Relaxed crystal structures

MnIn3 (P42/mnm), relaxed in r2SCAN:
{"group": "P4_2/mnm", "cell": {"a": 7.015, "c": 7.605}, "sites": [["Mn", "4f", 0.1389, 0.1389, 0], ["In", "4c", 0, 0.5, 0], ["In", "8j", 0.3358, 0.3358, 0.2568]]}

MnAl3 (P42/mnm), relaxed in r2SCAN:
{"group": "P4_2/mnm", "cell": {"a": 6.334, "c": 6.48}, "sites": [["Mn", "4f", 0.1405, 0.1405, 0], ["Al", "4c", 0, 0.5, 0], ["Al", "8j", 0.3372, 0.3372, 0.2575]]}

Mg3Ni (P42/mnm), relaxed in r2SCAN:
{"group": "P4_2/mnm", "cell": {"a": 6.688, "c": 6.995}, "sites": [["Mg", "4c", 0, 0.5, 0], ["Mg", "8j", 0.1658, 0.1658, 0.2473], ["Ni", "4f", 0.3738, 0.3738, 0]]}

Mg3Ni (P42/mnm), relaxed in revTPSS:
{"group": "P4_2/mnm", "cell": {"a": 6.687, "c": 6.962}, "sites": [["Mg", "4c", 0, 0.5, 0], ["Mg", "8j", 0.1638, 0.1638, 0.2449], ["Ni", "4f", 0.3739, 0.3739, 0]]}

NiCd3 (P42/mnm), relaxed in r2SCAN:
{"group": "P4_2/mnm", "cell": {"a": 6.689, "c": 7.035}, "sites": [["Ni", "4f", 0.1261, 0.1261, 0], ["Cd", "4c", 0, 0.5, 0], ["Cd", "8j", 0.3386, 0.3386, 0.2391]]}

MnTl3 (P42/mnm), relaxed in r2SCAN:
{"group": "P4_2/mnm", "cell": {"a": 7.447, "c": 7.704}, "sites": [["Mn", "4f", 0.1362, 0.1362, 0], ["Tl", "4c", 0, 0.5, 0], ["Tl", "8j", 0.3347, 0.3347, 0.254]]}
